Relaxed structures: In0.25Al0.25Ga0.5Sb/In0.375Al0.625Sb on In0.25Al0.75Sb(001)

Each layer is strained to the substrate's lattice, and an alloy is one quasirandom cell.

Bulk In0.25Al0.25Ga0.5Sb, strained in its (001) plane (4 Al, 8 Ga, 4 In and 16 Sb atoms), relaxed in r2SCAN+rVV10:
32
Lattice="8.8459 0 0 0 8.8459 0 0 0 12.3997" pbc="T T T"
Ga 4.433 0.019 0.749
Ga 4.432 4.406 0.747
Ga 8.833 4.4 0.74
In 8.83 0.01 0.752
Sb 2.221 4.338 2.22
Sb 2.312 0.091 2.304
Sb 6.619 4.42 2.281
Sb 6.525 8.843 2.368
Ga 2.267 2.237 3.841
Al 6.589 2.23 3.843
Al 6.575 6.612 3.847
In 2.264 6.614 3.852
Sb 0.016 2.212 5.257
Sb 8.757 6.636 5.344
Sb 4.416 2.234 5.446
Sb 4.504 6.615 5.538
Al 4.43 0.022 7.013
In 8.839 0.026 7.002
Ga 4.432 4.401 7.005
In 8.839 4.398 6.997
Sb 2.288 0 8.62
Sb 6.555 0.023 8.629
Sb 2.31 4.422 8.584
Sb 6.536 4.405 8.596
Ga 2.257 2.23 10.102
Ga 6.595 2.232 10.102
Ga 2.257 6.615 10.107
Al 6.594 6.62 10.106
Sb 8.838 2.294 11.528
Sb 4.437 2.213 11.643
Sb 0.012 6.541 11.557
Sb 4.414 6.635 11.675

A superlattice of the two layers (21 Al, 12 Ga, 15 In and 48 Sb atoms), relaxed in r2SCAN:
96
Lattice="8.8459 0 0 0 8.8459 0 0 0 37.6146" pbc="T T T"
Ga 4.439 4.442 0.74
Ga 8.826 4.436 0.744
Ga 4.438 8.833 0.711
In 8.822 8.816 0.752
Sb 2.224 4.365 2.211
Sb 2.32 0.07 2.281
Sb 6.616 4.444 2.285
Sb 6.515 8.825 2.357
Ga 2.273 2.237 3.808
Al 6.587 2.229 3.818
In 2.269 6.619 3.866
Al 6.571 6.616 3.861
Sb 0.018 2.211 5.232
Sb 8.757 6.64 5.347
Sb 4.418 2.233 5.428
Sb 4.505 6.618 5.548
Al 4.43 0.028 7.007
In 8.84 0.034 6.993
Ga 4.433 4.396 7
In 8.84 4.393 6.987
Sb 2.29 0.002 8.61
Sb 6.554 0.025 8.62
Sb 2.312 4.42 8.579
Sb 6.536 4.403 8.592
Ga 2.259 2.227 10.095
Ga 6.593 2.229 10.096
Ga 2.26 6.617 10.101
Al 6.593 6.623 10.099
Sb 8.839 2.29 11.512
Sb 0.012 6.543 11.547
Sb 4.437 2.205 11.64
Sb 4.417 6.641 11.68
In 8.831 0.014 13.14
Ga 4.432 4.399 13.138
Ga 8.833 4.394 13.119
Ga 4.433 0.024 13.171
Sb 2.216 4.324 14.603
Sb 2.293 0.103 14.716
Sb 6.626 4.408 14.662
Sb 6.549 0.009 14.775
In 2.242 6.603 16.223
Al 6.602 6.601 16.213
Ga 2.241 2.248 16.263
Al 6.611 2.241 16.259
Sb 0.009 2.292 17.744
Sb 4.421 2.233 17.834
Sb 8.757 6.557 17.756
Sb 4.511 6.617 17.853
Al 8.832 4.436 19.337
Al 4.436 8.837 19.344
Al 4.434 4.433 19.373
In 8.834 8.841 19.376
Sb 2.203 4.511 20.847
Sb 6.641 4.488 20.88
Sb 2.315 8.76 20.947
Sb 6.53 8.778 20.978
In 2.244 2.244 22.509
In 6.602 2.242 22.549
Al 2.239 6.603 22.512
Al 6.606 6.602 22.518
Sb 0.001 6.63 23.991
Sb 4.421 6.533 24.09
Sb 0.01 2.207 24.163
Sb 4.412 2.304 24.261
In 0.002 4.464 25.785
Al 4.419 4.46 25.783
In 0.003 8.796 25.782
In 4.42 8.801 25.776
Sb 2.306 4.438 27.401
Sb 6.539 4.436 27.398
Sb 2.212 8.837 27.495
Sb 6.633 8.838 27.491
Al 2.24 6.61 28.947
Al 6.604 6.61 28.947
Al 2.239 2.24 28.953
Al 6.605 2.24 28.952
Sb 0 2.307 30.437
Sb 0.001 6.535 30.39
Sb 4.422 2.206 30.534
Sb 4.42 6.641 30.49
Al 0.002 4.451 32.031
Al 4.419 4.451 32.018
In 0.002 8.817 32.02
Al 4.419 8.818 32.05
Sb 2.223 4.512 33.539
Sb 6.622 4.522 33.524
Sb 6.556 8.749 33.635
Sb 2.288 8.758 33.649
In 2.24 2.248 35.197
In 6.606 2.249 35.156
Al 2.235 6.597 35.215
Al 6.608 6.596 35.211
Sb 8.844 6.536 36.708
Sb 8.825 2.3 36.823
Sb 4.422 6.617 36.79
Sb 4.445 2.226 36.902
